Relaxed structures from a DFT study of atomic F adsorbed on Pt(111), with a quarter layer of O in fcc hollows (2×2)

They can include metastable forms and reference structures, such as a clean host or a free molecule. Learned potentials proposed many of the starting structures, and made any amorphous part.

A slab (FO4Pt64), relaxed in r2SCAN+rVV10 with the first 32 atoms held:
69
Lattice="11.1024 0 0 -5.5512 9.615 0 0 0 25" pbc="T T F"
Pt 0 1.603 5
Pt 2.776 1.603 5
Pt 5.551 1.603 5
Pt 8.327 1.603 5
Pt -1.388 4.006 5
Pt 1.388 4.006 5
Pt 4.163 4.006 5
Pt 6.939 4.006 5
Pt -2.776 6.41 5
Pt 0 6.41 5
Pt 2.776 6.41 5
Pt 5.551 6.41 5
Pt -4.163 8.814 5
Pt -1.388 8.814 5
Pt 1.388 8.814 5
Pt 4.163 8.814 5
Pt 1.388 0.801 7.266
Pt 4.163 0.801 7.266
Pt 6.939 0.801 7.266
Pt 9.715 0.801 7.266
Pt 0 3.205 7.266
Pt 2.776 3.205 7.266
Pt 5.551 3.205 7.266
Pt 8.327 3.205 7.266
Pt -1.388 5.609 7.266
Pt 1.388 5.609 7.266
Pt 4.163 5.609 7.266
Pt 6.939 5.609 7.266
Pt -2.776 8.012 7.266
Pt 0 8.012 7.266
Pt 2.776 8.012 7.266
Pt 5.551 8.012 7.266
Pt -1.349 2.377 9.493
Pt 4.201 2.378 9.495
Pt -2.744 4.791 9.507
Pt 0.045 4.788 9.494
Pt 2.805 4.79 9.504
Pt 5.592 4.787 9.498
Pt -4.124 7.186 9.499
Pt 1.426 7.198 9.516
Pt -5.521 9.597 9.504
Pt -2.735 9.596 9.495
Pt 0.038 9.593 9.526
Pt 2.809 9.589 9.517
Pt 1.429 2.381 9.614
Pt 6.98 2.384 9.614
Pt -1.35 7.186 9.615
Pt 4.208 7.186 9.614
Pt -1.329 3.973 11.734
Pt 4.223 3.975 11.738
Pt -4.106 8.779 11.739
Pt 8.338 1.614 11.843
Pt -0.004 6.396 11.844
Pt 5.558 6.408 11.849
Pt 1.443 8.782 11.783
Pt 0.108 1.606 11.861
Pt 2.778 1.602 11.85
Pt 5.647 1.619 11.859
Pt 1.439 3.914 11.868
Pt 6.991 3.92 11.865
Pt -2.675 6.41 11.865
Pt 2.887 6.398 11.856
Pt -1.353 8.723 11.86
Pt 4.229 8.725 11.861
O 4.22 0.77 12.986
O 9.774 0.774 12.986
O 1.446 5.579 12.987
O 6.994 5.577 13.002
F 1.454 8.78 13.74

A slab (FO4Pt64), relaxed in r2SCAN+rVV10 with the first 32 atoms held:
69
Lattice="11.1024 0 0 -5.5512 9.615 0 0 0 25" pbc="T T F"
Pt 0 1.603 5
Pt 2.776 1.603 5
Pt 5.551 1.603 5
Pt 8.327 1.603 5
Pt -1.388 4.006 5
Pt 1.388 4.006 5
Pt 4.163 4.006 5
Pt 6.939 4.006 5
Pt -2.776 6.41 5
Pt 0 6.41 5
Pt 2.776 6.41 5
Pt 5.551 6.41 5
Pt -4.163 8.814 5
Pt -1.388 8.814 5
Pt 1.388 8.814 5
Pt 4.163 8.814 5
Pt 1.388 0.801 7.266
Pt 4.163 0.801 7.266
Pt 6.939 0.801 7.266
Pt 9.715 0.801 7.266
Pt 0 3.205 7.266
Pt 2.776 3.205 7.266
Pt 5.551 3.205 7.266
Pt 8.327 3.205 7.266
Pt -1.388 5.609 7.266
Pt 1.388 5.609 7.266
Pt 4.163 5.609 7.266
Pt 6.939 5.609 7.266
Pt -2.776 8.012 7.266
Pt 0 8.012 7.266
Pt 2.776 8.012 7.266
Pt 5.551 8.012 7.266
Pt -1.354 2.384 9.491
Pt 4.205 2.371 9.495
Pt 0.041 4.779 9.493
Pt 2.807 4.783 9.508
Pt 5.595 4.782 9.493
Pt -4.111 7.175 9.529
Pt 1.443 7.183 9.49
Pt -5.518 9.593 9.506
Pt -2.736 9.591 9.491
Pt 0.046 9.596 9.495
Pt 2.827 9.594 9.5
Pt 1.429 2.374 9.613
Pt 6.99 2.372 9.6
Pt -2.749 4.834 9.586
Pt -1.329 7.191 9.604
Pt 4.203 7.19 9.599
Pt -1.32 3.941 11.734
Pt 4.216 3.953 11.73
Pt -4.105 8.761 11.723
Pt 1.466 8.772 11.739
Pt 6.97 3.86 11.846
Pt 0.052 6.404 11.797
Pt 5.529 6.396 11.815
Pt -1.304 8.747 11.8
Pt 0.107 1.587 11.859
Pt 2.775 1.589 11.85
Pt 5.657 1.584 11.865
Pt 8.332 1.58 11.856
Pt 1.442 3.895 11.873
Pt 2.887 6.395 11.873
Pt 4.218 8.706 11.874
Pt -2.604 6.4 12.024
O 6.928 5.517 12.931
O 4.215 0.76 12.987
O 9.776 0.754 12.995
O 1.449 5.561 12.99
F -2.151 6.901 13.886

A slab (FO4Pt64), relaxed in rev-vdW-DF2 with the first 32 atoms held:
69
Lattice="11.1835 0 0 -5.5917 9.6852 0 0 0 25.1825" pbc="T T F"
Pt 0 1.615 5.036
Pt 2.796 1.615 5.036
Pt 5.591 1.615 5.036
Pt 8.388 1.615 5.036
Pt -1.398 4.035 5.036
Pt 1.398 4.035 5.036
Pt 4.193 4.035 5.036
Pt 6.99 4.035 5.036
Pt -2.796 6.457 5.036
Pt 0 6.457 5.036
Pt 2.796 6.457 5.036
Pt 5.592 6.457 5.036
Pt -4.193 8.878 5.036
Pt -1.398 8.878 5.036
Pt 1.398 8.878 5.036
Pt 4.193 8.878 5.036
Pt 1.398 0.807 7.319
Pt 4.193 0.807 7.319
Pt 6.99 0.807 7.319
Pt 9.786 0.807 7.319
Pt 0 3.228 7.319
Pt 2.796 3.228 7.319
Pt 5.592 3.228 7.319
Pt 8.388 3.228 7.319
Pt -1.398 5.65 7.319
Pt 1.398 5.65 7.319
Pt 4.193 5.65 7.319
Pt 6.99 5.65 7.319
Pt -2.796 8.07 7.319
Pt 0 8.07 7.319
Pt 2.796 8.07 7.319
Pt 5.592 8.07 7.319
Pt -1.366 2.397 9.562
Pt 4.228 2.395 9.561
Pt -2.772 4.827 9.572
Pt 0.036 4.824 9.566
Pt 2.821 4.827 9.575
Pt 5.631 4.825 9.561
Pt 1.431 7.241 9.566
Pt -4.16 7.253 9.584
Pt -5.558 9.665 9.594
Pt -2.77 9.66 9.584
Pt 0.024 9.67 9.571
Pt 2.832 9.668 9.562
Pt 1.433 2.404 9.681
Pt 7.025 2.4 9.682
Pt -1.359 7.241 9.681
Pt 4.226 7.24 9.681
Pt -1.346 4.006 11.818
Pt 4.245 4.004 11.814
Pt 1.448 8.846 11.818
Pt 0.089 1.632 11.938
Pt 2.801 1.629 11.923
Pt 5.691 1.618 11.946
Pt 8.383 1.615 11.93
Pt 7.034 3.945 11.946
Pt 1.442 3.953 11.945
Pt -2.692 6.445 11.938
Pt 5.58 6.443 11.923
Pt 0 6.455 11.931
Pt 2.888 6.457 11.946
Pt -4.144 8.848 11.865
Pt -1.337 8.791 11.938
Pt 4.221 8.79 11.938
O 4.244 0.777 13.081
O 9.835 0.776 13.08
O 1.446 5.62 13.097
O 7.038 5.618 13.081
F -4.138 8.844 13.843

A slab (FO4Pt64), relaxed in vdW-DF2 with the first 32 atoms held:
69
Lattice="11.6431 0 0 -5.8215 10.0832 0 0 0 26.2175" pbc="T T F"
Pt 0 1.681 5.243
Pt 2.911 1.681 5.243
Pt 5.821 1.681 5.243
Pt 8.732 1.681 5.243
Pt -1.456 4.201 5.243
Pt 1.456 4.201 5.243
Pt 4.366 4.201 5.243
Pt 7.277 4.201 5.243
Pt -2.911 6.722 5.243
Pt 0 6.722 5.243
Pt 2.911 6.722 5.243
Pt 5.821 6.722 5.243
Pt -4.366 9.243 5.243
Pt -1.456 9.243 5.243
Pt 1.456 9.243 5.243
Pt 4.366 9.243 5.243
Pt 1.456 0.84 7.62
Pt 4.366 0.84 7.62
Pt 7.277 0.84 7.62
Pt 10.188 0.84 7.62
Pt 0 3.361 7.62
Pt 2.911 3.361 7.62
Pt 5.821 3.361 7.62
Pt 8.732 3.361 7.62
Pt -1.456 5.882 7.62
Pt 1.456 5.882 7.62
Pt 4.366 5.882 7.62
Pt 7.277 5.882 7.62
Pt -2.911 8.402 7.62
Pt 0 8.402 7.62
Pt 2.911 8.402 7.62
Pt 5.821 8.402 7.62
Pt 4.4 2.486 9.949
Pt 5.867 5.028 9.949
Pt -1.42 2.49 9.95
Pt -2.888 5.03 9.963
Pt 0.04 5.024 9.956
Pt 2.937 5.026 9.967
Pt 1.49 7.535 9.956
Pt -4.331 7.556 9.982
Pt -5.784 10.061 9.993
Pt -2.888 10.054 9.982
Pt 0.021 10.068 9.963
Pt 2.954 10.066 9.95
Pt 1.495 2.504 10.071
Pt 7.316 2.497 10.071
Pt -1.411 7.536 10.073
Pt 4.4 7.535 10.072
Pt -1.394 4.163 12.292
Pt 4.431 4.162 12.288
Pt 1.518 9.206 12.292
Pt 2.893 1.718 12.444
Pt 5.779 6.716 12.445
Pt -4.302 9.204 12.352
Pt 0.13 1.718 12.459
Pt 5.964 1.699 12.469
Pt 8.7 1.697 12.453
Pt 1.509 4.08 12.469
Pt 7.331 4.066 12.468
Pt -2.759 6.718 12.461
Pt -0.024 6.734 12.459
Pt 3.041 6.734 12.47
Pt -1.377 9.111 12.461
Pt 4.397 9.109 12.458
O 4.424 0.807 13.506
O 10.245 0.805 13.503
O 1.512 5.847 13.536
O 7.333 5.844 13.507
F -4.309 9.208 14.377

A slab (FO4Pt64), relaxed in RPBE with the first 32 atoms held:
69
Lattice="11.2922 0 0 -5.6461 9.7794 0 0 0 25.4275" pbc="T T F"
Pt 0 1.63 5.085
Pt 2.824 1.63 5.085
Pt 5.646 1.63 5.085
Pt 8.469 1.63 5.085
Pt -1.412 4.074 5.085
Pt 1.412 4.074 5.085
Pt 4.234 4.074 5.085
Pt 7.058 4.074 5.085
Pt -2.824 6.52 5.085
Pt 0 6.52 5.085
Pt 2.823 6.52 5.085
Pt 5.646 6.52 5.085
Pt -4.234 8.965 5.085
Pt -1.412 8.965 5.085
Pt 1.412 8.965 5.085
Pt 4.234 8.965 5.085
Pt 1.412 0.815 7.39
Pt 4.234 0.815 7.39
Pt 7.058 0.815 7.39
Pt 9.881 0.815 7.39
Pt 0 3.26 7.39
Pt 2.823 3.26 7.39
Pt 5.646 3.26 7.39
Pt 8.469 3.26 7.39
Pt -1.412 5.705 7.39
Pt 1.412 5.705 7.39
Pt 4.234 5.705 7.39
Pt 7.058 5.705 7.39
Pt -2.824 8.149 7.39
Pt 0 8.149 7.39
Pt 2.823 8.149 7.39
Pt 5.646 8.149 7.39
Pt 4.268 2.417 9.65
Pt 5.687 4.873 9.65
Pt -1.378 2.419 9.651
Pt -2.799 4.875 9.66
Pt 0.037 4.871 9.656
Pt 2.849 4.874 9.664
Pt -4.2 7.327 9.68
Pt 1.446 7.311 9.656
Pt -5.609 9.757 9.689
Pt -2.799 9.752 9.679
Pt 0.024 9.764 9.66
Pt 2.861 9.762 9.651
Pt 1.449 2.426 9.781
Pt 7.094 2.423 9.78
Pt -1.371 7.31 9.782
Pt 4.268 7.31 9.782
Pt -1.357 4.044 11.927
Pt 4.288 4.042 11.922
Pt 1.464 8.93 11.927
Pt 2.831 1.646 12.042
Pt 8.464 1.631 12.048
Pt 5.635 6.502 12.042
Pt -4.181 8.932 11.997
Pt 0.09 1.65 12.057
Pt 5.75 1.634 12.063
Pt 1.457 3.99 12.066
Pt 7.104 3.98 12.063
Pt -2.715 6.505 12.057
Pt 0.001 6.517 12.052
Pt 2.918 6.52 12.067
Pt -1.346 8.876 12.057
Pt 4.261 8.874 12.057
O 4.291 0.786 13.201
O 9.928 0.785 13.2
O 1.463 5.673 13.221
O 7.109 5.666 13.202
F -4.18 8.931 13.994
